Relaxed structures: I41md NbP(001) on P-6m2 MoP(10-10)

1 cell of NbP(001) on 1 of MoP(10-10), with [100] along [0001]; the film is strained by −3.1% and −4.6% in the plane and +3.6% along its normal. The learned potential PET-MAD placed the film on the substrate, for up to three pairs of terminations. DFT then relaxed up to 6 Å on each side of the interface, with the rest of the substrate held and the rest of the film rigid, and the same atoms of each slab alone.

The interface (5 Mo, 5 Nb and 10 P atoms), relaxed in r2SCAN+rVV10:
20
Lattice="3.18 0 0 0 3.2292 0 0 0 40.32" pbc="T T F"
Mo 3.179 3.227 6.87
P 1.589 1.611 7.573
Mo 3.179 1.614 9.477
P 1.587 0.001 10.402
Mo 0 0 12.269
P 1.59 1.615 13.201
Mo 0 1.613 15.057
P 1.59 3.228 15.991
Mo 0.001 3.226 17.857
P 1.59 1.612 18.781
Nb 0.001 1.611 20.716
P 1.591 3.225 21.749
Nb 1.591 1.61 23.676
P 0.001 3.225 24.706
Nb 1.591 3.225 26.654
P 0.003 1.611 27.669
Nb 0.004 3.225 29.58
P 1.593 1.609 30.616
Nb 0.008 1.606 32.571
P 1.595 3.222 33.558

The strained slab of I41md NbP(001) alone (5 Nb and 5 P atoms), relaxed in r2SCAN+rVV10:
10
Lattice="3.18 0 0 0 3.2292 0 0 0 25.92" pbc="T T F"
Nb 0.004 1.607 6.562
P 1.594 3.222 7.488
Nb 1.595 1.608 9.411
P 0.005 3.223 10.444
Nb 1.596 3.224 12.381
P 0.007 1.61 13.396
Nb 0.009 3.224 15.307
P 1.598 1.607 16.343
Nb 0.012 1.605 18.298
P 1.6 3.22 19.285
